Relaxed point defects in Cd4ZnS5 (R3m)

Each is one defect in a periodic cell, named by the atoms that it adds and removes. Nearby atoms may have rearranged, and its site needn't be the most stable one. Unless it was free, the lattice is the bulk crystal's, which may come from another functional.

Na in place of one Cd atom (Cd63NaS80Zn16, charge -1), relaxed in r2SCAN:
160
Lattice="-8.156 -14.1267 0 8.156 -14.1267 0 0 -9.4178 16.7909" pbc="T T T"
Cd -4.077 -21.186 0.007
Cd 0.001 -21.197 0.001
Cd 4.073 -21.182 0.007
Cd -2.053 -17.654 0.001
Cd 2.042 -17.648 0.001
Cd -0.002 -14.129 0.007
Na 0.003 -28.252 0.054
S -2.03 -24.717 2.529
S 2.03 -24.72 2.529
S -4.077 -21.188 2.542
S -0.001 -21.188 2.537
S 4.072 -21.189 2.542
S -6.114 -17.654 2.529
S -2.041 -17.659 2.538
S 2.035 -17.657 2.537
S 6.105 -17.652 2.529
S -4.081 -14.138 2.53
S -0.002 -14.13 2.542
S 4.077 -14.133 2.529
S -2.046 -10.599 2.536
S 2.043 -10.597 2.536
S -0.004 -7.057 2.536
S -0.002 -28.255 2.664
Cd -4.098 -11.784 3.444
Cd 4.096 -11.78 3.444
Cd -0.006 -4.687 3.444
Cd -0.002 -25.916 3.481
Cd -2.039 -22.376 3.456
Cd 2.034 -22.379 3.455
Cd -4.09 -18.828 3.455
Cd -0.002 -18.834 3.453
Cd 4.082 -18.828 3.456
Cd -6.134 -15.297 3.481
Cd -2.05 -15.3 3.457
Cd 2.048 -15.298 3.456
Cd 6.127 -15.295 3.481
Cd -0.001 -11.769 3.453
Cd -2.041 -8.241 3.454
Cd 2.034 -8.239 3.453
S -0.002 -25.886 6.035
S -2.037 -22.362 6.004
S 2.033 -22.363 6.004
S -4.078 -18.829 6.004
S -0.002 -18.83 5.997
S 4.073 -18.83 6.004
S -6.109 -15.308 6.036
S -2.043 -15.305 6.005
S 2.04 -15.305 6.005
S 6.105 -15.307 6.036
S -4.081 -11.77 5.995
S -0.002 -11.77 5.999
S 4.078 -11.769 5.995
S -2.042 -8.238 6
S 2.038 -8.237 6
S -0.003 -4.705 5.995
Zn -4.076 -23.543 6.648
Zn 4.074 -23.544 6.648
Zn -6.119 -20.005 6.647
Zn -2.04 -20.007 6.643
Zn 2.037 -20.008 6.644
Zn 6.117 -20.006 6.648
Zn -0.001 -16.475 6.644
Zn -2.044 -12.946 6.648
Zn 2.042 -12.946 6.648
Zn -0.001 -30.603 6.66
Zn -2.038 -27.075 6.661
Zn 2.036 -27.075 6.661
Zn -0.002 -23.543 6.664
Zn -4.081 -16.478 6.667
Zn 4.079 -16.479 6.667
Zn -0.001 -9.414 6.652
S -0.001 -30.611 8.987
S -2.043 -27.074 8.988
S 2.04 -27.074 8.987
S -4.078 -23.546 8.969
S -0.003 -23.536 8.987
S 4.075 -23.546 8.968
S -6.12 -20.01 8.968
S -2.035 -20.007 8.964
S 2.032 -20.01 8.964
S 6.117 -20.011 8.969
S -4.072 -16.484 8.99
S 0 -16.486 8.965
S 4.071 -16.485 8.99
S -2.042 -12.948 8.969
S 2.041 -12.948 8.969
S -0.001 -9.417 8.97
Cd -0.002 -28.252 9.89
Cd -2.042 -24.718 9.894
Cd 2.037 -24.717 9.892
Cd -4.075 -21.186 9.869
Cd -0.003 -21.181 9.89
Cd 4.072 -21.186 9.87
Cd -6.116 -17.659 9.893
Cd -2.033 -17.66 9.892
Cd 2.031 -17.662 9.892
Cd 6.114 -17.66 9.894
Cd -4.076 -14.125 9.894
Cd -0.001 -14.129 9.871
Cd 4.074 -14.126 9.894
Cd -2.041 -10.593 9.891
Cd 2.037 -10.594 9.892
Cd -0.001 -7.062 9.892
S -0.002 -28.252 12.423
S -2.048 -24.721 12.425
S 2.038 -24.718 12.424
S -4.066 -21.18 12.391
S -0.004 -21.185 12.419
S 4.064 -21.181 12.391
S -6.119 -17.659 12.425
S -2.038 -17.654 12.421
S 2.037 -17.659 12.421
S 6.12 -17.662 12.426
S -4.078 -14.118 12.425
S -0.001 -14.139 12.392
S 4.074 -14.123 12.425
S -2.037 -10.588 12.41
S 2.031 -10.59 12.41
S 0 -7.068 12.41
Cd -2.044 -29.431 13.344
Cd 2.041 -29.429 13.344
Cd -0.004 -25.892 13.344
Cd -2.047 -22.36 13.347
Cd 2.041 -22.358 13.345
Cd -4.076 -18.839 13.346
Cd -0.002 -18.832 13.347
Cd 4.076 -18.841 13.347
Cd -2.034 -15.296 13.348
Cd 2.029 -15.3 13.346
Cd 0.002 -32.98 13.354
Cd -4.099 -25.888 13.355
Cd 4.09 -25.883 13.353
Cd -6.102 -22.356 13.356
Cd 6.102 -22.354 13.356
Cd -0.004 -11.785 13.354
S -6.071 -22.339 15.834
S 6.075 -22.338 15.835
S -0.005 -11.821 15.833
S 0.005 -32.96 15.88
S -2.036 -29.43 15.875
S 2.034 -29.424 15.875
S -4.085 -25.903 15.881
S -0.007 -25.903 15.876
S 4.07 -25.89 15.88
S -2.028 -22.369 15.874
S 2.019 -22.362 15.872
S -4.068 -18.817 15.873
S -0.003 -18.833 15.877
S 4.073 -18.821 15.874
S -2.051 -15.307 15.874
S 2.043 -15.318 15.873
Cd -4.105 -23.525 16.773
Cd 4.099 -23.508 16.771
Cd -6.102 -20.043 16.772
Cd -2.045 -20.016 16.788
Cd 2.043 -20.009 16.788
Cd 6.113 -20.04 16.771
Cd -0.008 -16.47 16.788
Cd -2.017 -12.928 16.771
Cd 1.996 -12.942 16.771

Na in place of one Cd atom (Cd63NaS80Zn16, atomic moments summing to 0.7 μB), relaxed in r2SCAN:
160
Lattice="-8.156 -14.1267 0 8.156 -14.1267 0 0 -9.4178 16.7909" pbc="T T T"
Cd -4.077 -21.184 0.018
Cd -0.005 -21.19 0.012
Cd 4.068 -21.175 0.02
Cd -2.056 -17.647 0.011
Cd 2.035 -17.641 0.012
Cd 6.123 -17.631 0
Cd -0.001 -14.123 0.018
Cd -6.109 -10.609 0.001
Cd -2.045 -10.591 0.01
Cd 2.039 -10.585 0.01
Cd -0.009 -7.048 0.012
Cd 2.007 -3.519 0.001
Na 0.016 -28.253 0.062
S -2.033 -24.714 2.536
S 2.026 -24.715 2.538
S -4.082 -21.183 2.547
S -0.005 -21.185 2.542
S 4.071 -21.183 2.548
S -2.045 -17.653 2.543
S 2.033 -17.652 2.543
S -6.117 -17.643 2.538
S 6.103 -17.643 2.538
S -4.085 -14.13 2.534
S -0.004 -14.123 2.549
S 4.076 -14.127 2.535
S -2.049 -10.592 2.542
S 2.04 -10.59 2.542
S -0.006 -7.049 2.542
S -0.004 -28.251 2.668
Cd -0.006 -25.911 3.497
Cd -2.043 -22.369 3.466
Cd 2.031 -22.37 3.468
Cd -4.092 -18.82 3.466
Cd -0.006 -18.827 3.462
Cd 4.078 -18.821 3.468
Cd -6.134 -15.283 3.5
Cd -2.053 -15.292 3.466
Cd 2.045 -15.29 3.466
Cd 6.124 -15.284 3.498
Cd -4.098 -11.776 3.456
Cd -0.004 -11.763 3.463
Cd 4.089 -11.773 3.457
Cd -2.042 -8.235 3.465
Cd 2.03 -8.233 3.464
Cd -0.007 -4.679 3.457
S -0.003 -25.882 6.045
S -2.039 -22.359 6.01
S 2.031 -22.36 6.012
S -4.079 -18.826 6.01
S -0.003 -18.828 6.002
S 4.072 -18.826 6.011
S -6.11 -15.305 6.046
S -2.044 -15.302 6.012
S 2.039 -15.301 6.012
S 6.103 -15.304 6.046
S -4.084 -11.767 6.002
S -0.004 -11.767 6.006
S 4.077 -11.767 6.002
S -2.043 -8.234 6.006
S 2.037 -8.234 6.006
S -0.004 -4.701 6.002
Zn -2.041 -20.004 6.648
Zn 2.036 -20.005 6.65
Zn -0.002 -16.473 6.649
Zn -0.003 -30.601 6.668
Zn -2.04 -27.072 6.669
Zn 2.035 -27.073 6.669
Zn -4.078 -23.541 6.652
Zn -0.004 -23.538 6.671
Zn 4.073 -23.541 6.653
Zn -6.121 -20.003 6.652
Zn 6.115 -20.003 6.652
Zn -4.081 -16.476 6.674
Zn 4.076 -16.476 6.674
Zn -2.045 -12.944 6.652
Zn 2.04 -12.943 6.652
Zn -0.002 -9.412 6.655
S -0.003 -30.606 8.994
S -2.046 -27.07 8.996
S 2.038 -27.069 8.996
S -4.082 -23.541 8.975
S -0.006 -23.532 8.996
S 4.072 -23.542 8.975
S -6.123 -20.005 8.974
S -2.037 -20.003 8.97
S 2.03 -20.005 8.972
S 6.113 -20.005 8.974
S -4.075 -16.48 8.999
S -0.003 -16.484 8.972
S 4.068 -16.481 8.998
S -2.046 -12.945 8.975
S 2.038 -12.945 8.975
S -0.005 -9.413 8.975
Cd -0.004 -28.248 9.892
Cd -2.046 -24.714 9.895
Cd 2.035 -24.713 9.895
Cd -4.079 -21.182 9.867
Cd -0.005 -21.177 9.892
Cd 4.071 -21.183 9.871
Cd -6.119 -17.655 9.896
Cd -2.036 -17.657 9.894
Cd 2.03 -17.658 9.894
Cd 6.113 -17.656 9.896
Cd -4.08 -14.121 9.896
Cd -0.004 -14.126 9.866
Cd 4.071 -14.122 9.895
Cd -2.044 -10.589 9.887
Cd 2.034 -10.589 9.888
Cd -0.005 -7.058 9.888
S -0.005 -28.247 12.429
S -2.053 -24.715 12.431
S 2.036 -24.713 12.43
S -4.068 -21.174 12.394
S -0.006 -21.181 12.425
S 4.062 -21.178 12.397
S -6.122 -17.656 12.432
S -2.041 -17.652 12.429
S 2.035 -17.655 12.429
S 6.116 -17.657 12.431
S -4.081 -14.115 12.432
S -0.004 -14.141 12.395
S 4.069 -14.117 12.431
S -2.04 -10.587 12.412
S 2.026 -10.586 12.414
S -0.005 -7.064 12.412
Cd -2.046 -29.426 13.345
Cd 2.036 -29.425 13.346
Cd -0.008 -25.887 13.346
Cd -2.049 -22.356 13.348
Cd 2.039 -22.354 13.349
Cd -6.107 -22.349 13.347
Cd -4.082 -18.836 13.348
Cd 4.076 -18.838 13.349
Cd -2.041 -15.294 13.349
Cd 2.03 -15.298 13.348
Cd -0.008 -11.786 13.343
Cd -0.003 -32.975 13.355
Cd -4.102 -25.883 13.357
Cd 4.085 -25.88 13.356
Cd 6.099 -22.353 13.355
Cd -0.004 -18.83 13.35
S -6.063 -22.322 15.83
S 6.081 -22.338 15.838
S -0.008 -11.84 15.83
S 0 -32.957 15.885
S -2.041 -29.424 15.879
S 2.031 -29.42 15.881
S -4.089 -25.892 15.886
S -0.01 -25.897 15.879
S 4.066 -25.883 15.885
S -2.025 -22.36 15.877
S 2.021 -22.356 15.878
S -4.071 -18.813 15.879
S -0.004 -18.824 15.882
S 4.073 -18.822 15.879
S -2.051 -15.301 15.88
S 2.041 -15.312 15.879
Cd -4.1 -23.511 16.782
Cd 4.098 -23.498 16.784
Cd 6.113 -20.038 16.787

Cu in place of one Zn atom (Cd28CuS35Zn6, charge +1), relaxed in r2SCAN:
70
Lattice="-8.156 -7.0633 0 2.039 -10.595 0 0 -2.3544 16.7909" pbc="T T T"
Cd -6.113 -10.598 0.037
Cd -2.04 -10.596 0.012
Cd 2.027 -10.59 0.049
Cd 0 -7.069 0.045
S -3.935 -14.206 2.291
S -4.067 -7.086 2.51
S -1.983 -3.512 2.506
S -6.121 -17.626 2.608
S -6.086 -10.607 2.588
S -2.079 -10.623 2.569
S 0.026 -7.087 2.6
Cd -5.969 -15.22 3.318
Cd -4.088 -11.939 3.32
Cd -0.017 -11.773 3.422
Cd -2.047 -8.264 3.412
Cd -6.095 -8.238 3.434
Cd -3.997 -4.727 3.387
Cd 0.012 -4.714 3.468
S -5.343 -14.594 5.806
S -4.229 -12.76 5.811
S -3.868 -4.875 5.939
S -0.162 -11.86 5.985
S -2.149 -8.227 5.996
S -6.275 -8.045 5.989
S -0.025 -4.626 5.992
Zn -3.88 -16.327 6.681
Zn -1.994 -13.272 6.678
Zn -1.874 -5.851 6.744
Zn -0.095 -2.365 6.719
Cu -6.403 -12.756 6.833
Zn -0.708 -9.815 6.878
Zn -4.258 -8.68 6.861
S -4.075 -16.44 8.973
S -6.15 -12.939 9.037
S -2.072 -12.946 8.964
S -4.122 -9.412 8.986
S -0.031 -9.381 8.974
S -2.069 -5.888 9.033
S -0.037 -2.327 9.003
Cd -6.119 -17.632 9.871
Cd -4.123 -14.09 9.928
Cd -6.179 -10.619 9.922
Cd -2.053 -10.6 9.938
Cd -2.074 -3.516 9.92
Cd -4.113 -7.046 9.975
Cd -0.009 -7.004 9.958
S -6.141 -17.629 12.398
S -4.082 -14.132 12.448
S -6.121 -10.599 12.438
S -2.059 -10.606 12.444
S -2.009 -3.504 12.433
S -4.092 -7.061 12.473
S -0.033 -7.064 12.472
Cd -2.011 -15.274 13.314
Cd -6.161 -8.246 13.312
Cd -6.134 -15.29 13.353
Cd -4.098 -11.788 13.368
Cd 0.005 -11.755 13.368
Cd -2.056 -8.259 13.377
Cd 0.007 -4.708 13.38
S -1.988 -15.273 15.835
S -6.141 -8.292 15.835
S -6.148 -15.292 15.883
S -4.081 -11.791 15.895
S 0 -11.766 15.906
S -2.036 -8.256 15.905
S 0.019 -4.694 15.911
Cd -4.051 -16.493 16.562
Cd -4.092 -9.429 16.76
Cd -2.026 -5.892 16.762

Cu in place of one Zn atom (Cd28CuS35Zn6, charge +2, atomic moments summing to 0.8 μB), loosely relaxed in r2SCAN:
70
Lattice="-8.156 -7.0633 0 2.039 -10.595 0 0 -2.3544 16.7909" pbc="T T T"
Cd 0.002 -0.022 0.02
S -2.046 -10.552 2.533
S -6.125 -10.545 2.516
S -4.051 -7.04 2.535
S -2.073 -3.491 2.523
S -6.122 -17.655 2.594
S -4.021 -14.053 2.554
S -0.046 -6.984 2.557
Cd -6.111 -15.236 3.053
Cd -0.046 -11.752 3.447
Cd -4.095 -11.692 3.437
Cd -6.073 -8.205 3.443
Cd -0.012 -4.614 3.418
Cd -2.042 -8.232 3.48
Cd -4.061 -4.717 3.472
S -0.033 -11.771 5.999
S -3.987 -11.653 5.997
S -6.104 -8.255 5.998
S -2.017 -8.207 6.029
S -4.091 -4.722 6.024
S -0.077 -4.577 5.979
S -6.121 -15.44 6.406
Cu -6.115 -12.179 6.406
Zn -0.019 -2.273 6.641
Zn -2.02 -12.977 6.663
Zn -4.039 -9.347 6.652
Zn -2.06 -5.868 6.656
Zn -3.931 -16.618 6.764
Zn -0.152 -9.536 6.765
S -6.105 -13.937 7.835
S -2.091 -13.002 8.973
S -4.026 -9.467 8.988
S -1.963 -5.866 8.968
S -0.038 -2.407 8.967
S -4.013 -16.704 9.064
S -0.075 -9.595 9.064
Cd -4.026 -14.333 9.781
Cd -0.042 -7.221 9.776
Cd -6.15 -17.729 9.983
Cd -3.908 -7.116 9.976
Cd -2.076 -3.542 9.952
Cd -2.109 -10.73 10.051
Cd -6.115 -10.074 10.122
S -4.147 -14.09 12.285
S 0.061 -7.029 12.286
S -0.041 -14.103 12.447
S -6.094 -17.68 12.488
S -6.127 -10.591 12.509
S -2.024 -10.584 12.528
S -4.06 -7.063 12.473
Cd -6.12 -15.298 13.334
Cd -2.12 -15.268 13.3
Cd -1.962 -8.185 13.335
Cd -0.059 -4.725 13.332
Cd -4.061 -11.797 13.366
Cd 0.02 -11.774 13.432
Cd -6.089 -8.222 13.465
S -2.049 -15.248 15.829
S -6.118 -15.28 15.859
S -4.09 -11.754 15.878
S 0.014 -11.741 15.95
S -2.034 -8.192 15.858
S -0.016 -4.701 15.856
S -6.116 -8.21 15.972
Cd -4.056 -16.416 16.779
Cd -6.13 -12.93 16.768
Cd -2.05 -12.917 16.788
Cd -4.045 -9.404 16.783
Cd -0.016 -9.363 16.782
Cd -2.071 -5.845 16.774

Cu in place of one Zn atom (Cd64CuS80Zn15, charge -1), relaxed in r2SCAN:
160
Lattice="-8.156 -14.1267 0 8.156 -14.1267 0 0 -9.4178 16.7909" pbc="T T T"
Cd -2.04 -24.721 0.008
Cd 2.04 -24.721 0.008
Cd -4.078 -21.189 0.007
Cd 0 -21.189 0.004
Cd 4.078 -21.19 0.007
Cd -6.117 -17.658 0.008
Cd -2.038 -17.658 0.005
Cd 2.039 -17.658 0.005
Cd 6.118 -17.658 0.008
Cd -8.156 -14.126 0.003
Cd -4.077 -14.125 0.008
Cd 0.001 -14.126 0.007
Cd 4.078 -14.125 0.008
Cd -2.037 -10.593 0.022
Cd 2.037 -10.593 0.022
Cd 0 -7.065 0.021
S 0.001 -28.252 2.538
S -2.042 -24.722 2.54
S 2.043 -24.721 2.54
S -4.081 -21.19 2.53
S 0 -21.191 2.535
S 4.082 -21.191 2.53
S -6.118 -17.659 2.54
S -2.039 -17.656 2.536
S 2.043 -17.658 2.536
S 6.121 -17.66 2.539
S -4.076 -14.122 2.539
S 0.002 -14.122 2.531
S 4.078 -14.123 2.54
S -2.031 -10.59 2.543
S 2.032 -10.589 2.543
S 0 -7.07 2.542
Cd 0 -25.893 3.468
Cd -2.046 -22.361 3.468
Cd 2.046 -22.361 3.468
Cd -4.076 -18.841 3.468
Cd 0.001 -18.834 3.462
Cd 4.08 -18.842 3.469
Cd -6.113 -15.303 3.467
Cd -2.031 -15.298 3.468
Cd 2.033 -15.299 3.468
Cd 6.115 -15.304 3.468
Cd -4.065 -11.762 3.48
Cd 0.001 -11.768 3.517
Cd 4.064 -11.763 3.48
Cd -2.037 -8.24 3.516
Cd 2.037 -8.239 3.515
Cd 0.001 -4.722 3.48
S 0.001 -25.898 6.01
S -2.031 -22.36 6.006
S 2.033 -22.361 6.006
S -4.067 -18.829 6.006
S 0.002 -18.836 6.002
S 4.071 -18.83 6.007
S -6.113 -15.303 6.01
S -2.035 -15.314 6.006
S 2.041 -15.316 6.006
S 6.118 -15.303 6.01
S -4.066 -11.764 6.013
S 0.002 -11.772 6.021
S 4.068 -11.766 6.014
S -2.036 -8.239 6.02
S 2.04 -8.239 6.019
S 0.003 -4.719 6.014
Zn 0.004 -30.625 6.65
Zn -2.056 -27.066 6.648
Zn 2.059 -27.065 6.648
Zn -4.116 -23.505 6.644
Zn 0.001 -23.535 6.649
Zn 4.118 -23.503 6.644
Zn -6.1 -20.062 6.644
Zn 6.108 -20.064 6.644
Zn -1.985 -12.934 6.643
Zn 1.991 -12.939 6.645
Cu 0.006 -9.423 6.594
Zn -2.036 -20.011 6.651
Zn 2.043 -20.012 6.652
Zn -4.067 -16.483 6.651
Zn 0.003 -16.482 6.651
Zn 4.076 -16.485 6.652
S 0.002 -9.42 8.901
S 0.002 -30.607 8.975
S -2.038 -27.076 8.974
S 2.04 -27.075 8.974
S -4.084 -23.551 8.979
S 0.001 -23.547 8.976
S 4.086 -23.549 8.978
S -6.123 -20.016 8.979
S -2.04 -20.015 8.979
S 2.044 -20.015 8.979
S 6.129 -20.017 8.978
S -4.079 -16.48 8.978
S 0.001 -16.479 8.979
S 4.083 -16.481 8.979
S -2.04 -12.943 8.977
S 2.042 -12.944 8.978
Cd 0.001 -28.252 9.875
Cd -2.05 -24.715 9.876
Cd 2.051 -24.714 9.877
Cd -4.09 -21.198 9.875
Cd 0.002 -21.19 9.881
Cd 4.094 -21.197 9.875
Cd -6.117 -17.671 9.877
Cd -2.039 -17.658 9.882
Cd 2.041 -17.657 9.882
Cd 6.122 -17.672 9.877
Cd -4.068 -14.119 9.877
Cd 0 -14.112 9.876
Cd 4.07 -14.12 9.878
Cd -1.983 -10.563 9.861
Cd 1.984 -10.565 9.863
Cd 0.003 -7.13 9.863
S 0.001 -28.253 12.414
S -2.038 -24.721 12.417
S 2.039 -24.721 12.417
S -4.079 -21.191 12.416
S 0.001 -21.19 12.418
S 4.08 -21.191 12.416
S -6.115 -17.659 12.418
S -2.038 -17.659 12.419
S 2.039 -17.659 12.419
S 6.118 -17.659 12.418
S -4.077 -14.127 12.418
S 0 -14.125 12.417
S 4.079 -14.128 12.418
S -2.041 -10.596 12.415
S 2.042 -10.597 12.417
S 0.001 -7.063 12.416
Cd 0.001 -32.968 13.334
Cd -2.038 -29.43 13.334
Cd 2.04 -29.43 13.333
Cd -4.081 -25.896 13.335
Cd 0.001 -25.897 13.333
Cd 4.082 -25.895 13.334
Cd -6.123 -22.371 13.332
Cd -2.042 -22.366 13.339
Cd 2.043 -22.365 13.339
Cd 6.124 -22.371 13.331
Cd -4.079 -18.838 13.339
Cd 0.001 -18.835 13.343
Cd 4.08 -18.838 13.339
Cd -2.037 -15.301 13.339
Cd 2.037 -15.301 13.339
Cd 0 -11.763 13.331
S 0.001 -32.963 15.872
S -2.038 -29.431 15.868
S 2.039 -29.431 15.868
S -4.077 -25.899 15.873
S 0.001 -25.9 15.868
S 4.078 -25.899 15.872
S -6.116 -22.368 15.871
S -2.038 -22.365 15.872
S 2.04 -22.365 15.872
S 6.117 -22.367 15.871
S -4.076 -18.838 15.872
S 0 -18.836 15.873
S 4.077 -18.837 15.872
S -2.037 -15.305 15.872
S 2.037 -15.305 15.872
S 0.001 -11.773 15.87

K in place of one Cd atom (Cd27KS35Zn7, charge +1), relaxed in r2SCAN:
70
Lattice="-8.156 -7.0633 0 2.039 -10.595 0 0 -2.3544 16.7909" pbc="T T T"
Cd -6.082 -10.538 -0.002
Cd -4.06 -7.037 0.008
S -4.031 -14.005 2.436
S -6.126 -10.471 2.53
S -1.923 -10.448 2.483
S -4.181 -6.993 2.528
S -0.06 -6.96 2.453
S -2.062 -3.316 2.482
Cd -3.969 -11.652 3.251
Cd -0.087 -4.612 3.254
Cd -2.063 -8.087 3.373
Cd -4.098 -4.6 3.355
Cd -0.004 -11.654 3.582
Cd -6.131 -8.185 3.591
S -6.112 -17.152 3.771
K -6.115 -14.064 4.484
S -6.118 -16.639 5.808
S -4.028 -11.85 5.913
S -1.962 -8.354 5.941
S -4.098 -4.935 5.924
S -0.024 -4.697 5.902
S -0.195 -12.105 6.072
S -5.964 -8.597 6.09
Zn -2.031 -6.011 6.627
Zn -2.143 -13.261 6.696
Zn -0.207 -9.825 6.682
Zn -3.885 -9.558 6.66
Zn -5.897 -6.327 6.673
Zn -0.068 -2.407 6.681
Zn -6.111 -12.083 6.895
S -4.094 -16.535 8.928
S 0.017 -9.482 8.942
S -2.049 -5.918 8.922
S -6.129 -12.951 8.966
S -2.073 -13.034 8.991
S -4.028 -9.497 8.985
S 0.021 -2.421 8.99
Cd -4.077 -7.119 9.83
Cd -0.04 -7.115 9.809
Cd -6.11 -17.724 9.875
Cd -4.098 -14.192 9.87
Cd -2.006 -10.673 9.896
Cd -2.04 -3.578 9.871
Cd -6.079 -10.594 9.981
S -0.004 -7.106 12.334
S -4.045 -7.032 12.343
S -6.108 -17.664 12.398
S -4.11 -14.125 12.382
S -2.074 -10.589 12.404
S -2.013 -3.519 12.393
S -6.124 -10.584 12.48
Cd -2.041 -15.275 13.25
Cd -6.129 -15.312 13.312
Cd -4.079 -11.798 13.345
Cd -0.028 -11.746 13.265
Cd -6.059 -8.186 13.277
Cd -2.047 -8.233 13.308
Cd -0.012 -4.786 13.275
S -6.136 -15.221 15.823
S -2.049 -15.226 15.766
S -0.043 -11.645 15.811
S -2.081 -8.165 15.825
S -6.043 -8.131 15.824
S -0.007 -4.715 15.836
S -4.058 -11.727 15.868
Cd -8.144 -9.342 16.11
Cd -2.113 -5.822 16.749
Cd -4.09 -16.357 16.761
Cd -2.013 -12.926 16.755
Cd -0.021 -9.283 16.779

K in place of one Cd atom (Cd27KS35Zn7, charge +3), loosely relaxed in r2SCAN:
70
Lattice="-8.156 -7.0633 0 2.039 -10.595 0 0 -2.3544 16.7909" pbc="T T T"
Cd -2.232 -10.464 0.047
Cd -0.026 -6.951 -0.002
Cd -6.128 -10.636 0.257
Cd -2.162 -3.438 0.253
S -0.029 -1.995 0.334
S -0.003 -0.84 2.076
S -4.04 -14.328 2.479
S -1.977 -10.711 2.532
S -4.13 -7.277 2.485
S -0.052 -7.209 2.501
S -6.023 -10.951 2.73
S -2.207 -3.818 2.724
Cd -3.886 -12.002 3.539
Cd -0.051 -12.03 3.493
Cd -6.072 -8.553 3.467
Cd -2.082 -8.374 3.486
Cd -0.067 -4.846 3.512
Cd -6.131 -14.941 3.619
Cd -4.208 -5.034 3.599
S -6.133 -15.353 6.045
S -4.064 -11.825 6.046
S 0 -11.818 5.992
S -6.148 -8.273 5.967
S -2.047 -8.271 5.997
S 0.007 -4.76 6.039
S -4.104 -4.776 6.085
Zn -0.047 -9.478 6.627
Zn -4.09 -9.447 6.597
Zn -0.002 -2.402 6.635
Zn -4.083 -16.542 6.672
Zn -6.111 -12.963 6.706
Zn -2.04 -12.995 6.66
Zn -2.026 -5.926 6.654
S -0.006 -9.471 8.946
S -4.079 -9.386 8.903
S -4.114 -16.492 8.987
S -6.112 -12.957 9.021
S -2.065 -12.951 8.973
S -1.978 -5.878 8.968
S 0.01 -2.359 8.962
Cd -6.074 -10.571 9.821
Cd -2.081 -10.587 9.828
Cd 0.014 -7.141 9.846
Cd -4.053 -7.03 9.751
Cd -2.06 -3.51 9.805
Cd -6.136 -17.679 9.895
Cd -4.077 -14.146 9.902
S -2.163 -10.457 12.337
S -3.963 -6.917 12.256
S -6.128 -17.595 12.432
S -4.056 -14.071 12.434
S -0.041 -14.001 12.363
S -6.046 -10.489 12.382
S 0.025 -7.071 12.403
Cd 0.008 -4.643 12.672
Cd -6.013 -8.084 13.141
Cd -0.108 -11.613 13.203
Cd -2.019 -15.255 13.336
Cd -6.07 -15.24 13.368
Cd -4.064 -11.74 13.392
Cd -2.069 -8.151 13.373
S -0.543 -11.468 15.639
S -5.446 -7.8 15.553
S -1.93 -15.119 15.849
S -6.103 -15.249 15.899
S -4.31 -11.691 15.9
S -1.915 -7.984 15.874
K -6.015 -19.159 16.418
Cd -3.974 -16.282 16.769
Cd -3.899 -9.342 16.773

K in place of one Cd atom (Cd27KS35Zn7, charge +2, atomic moments summing to 0.7 μB), relaxed in r2SCAN:
70
Lattice="-8.156 -7.0633 0 2.039 -10.595 0 0 -2.3544 16.7909" pbc="T T T"
S -4.032 -13.996 2.454
S -6.149 -10.472 2.516
S -1.954 -10.457 2.474
S -4.152 -6.984 2.516
S -0.009 -6.992 2.464
S -2.057 -3.326 2.469
Cd -4.012 -11.625 3.287
Cd -0.095 -4.63 3.266
Cd -2.042 -8.083 3.376
Cd -4.089 -4.596 3.364
Cd -0.059 -11.67 3.572
Cd -6.065 -8.193 3.587
S -6.107 -17.185 3.782
K -6.108 -14.05 4.554
S -6.112 -16.686 5.781
S -4.037 -11.821 5.923
S -1.967 -8.331 5.937
S -4.092 -4.913 5.923
S -0.025 -4.686 5.9
S -0.198 -12.086 6.061
S -5.968 -8.586 6.083
Zn -2.026 -5.987 6.641
Zn -2.15 -13.238 6.705
Zn -0.245 -9.81 6.681
Zn -3.888 -9.532 6.68
Zn -5.848 -6.327 6.686
Zn -0.078 -2.41 6.684
Zn -6.118 -12.045 6.924
S -4.098 -16.528 8.925
S 0.025 -9.472 8.93
S -2.052 -5.909 8.931
S -2.068 -13.021 8.992
S -6.129 -12.94 8.978
S -4.03 -9.483 8.994
S 0.019 -2.415 8.986
Cd -4.081 -7.105 9.84
Cd -0.041 -7.108 9.81
Cd -6.111 -17.72 9.878
Cd -4.092 -14.183 9.867
Cd -2 -10.658 9.893
Cd -2.04 -3.571 9.878
Cd -6.08 -10.583 9.991
S -0.001 -7.101 12.335
S -6.109 -17.657 12.4
S -4.109 -14.124 12.381
S -2.071 -10.583 12.402
S -4.042 -7.027 12.352
S -2.02 -3.514 12.401
S -6.124 -10.572 12.488
Cd -6.129 -15.305 13.31
Cd -2.044 -15.274 13.255
Cd -4.078 -11.792 13.328
Cd -0.028 -11.739 13.26
Cd -6.059 -8.174 13.279
Cd -2.04 -8.23 13.306
Cd -0.012 -4.778 13.264
S -6.13 -15.232 15.827
S -2.053 -15.232 15.779
S -0.046 -11.647 15.812
S -2.07 -8.173 15.827
S -6.042 -8.13 15.831
S -0.004 -4.713 15.828
S -4.063 -11.731 15.856
Cd -8.145 -9.342 16.103
Cd -2.021 -12.923 16.739
Cd -2.099 -5.826 16.731
Cd -4.09 -16.367 16.768
Cd -6.087 -12.898 16.773
Cd -4.056 -9.397 16.781
Cd -0.015 -9.289 16.784
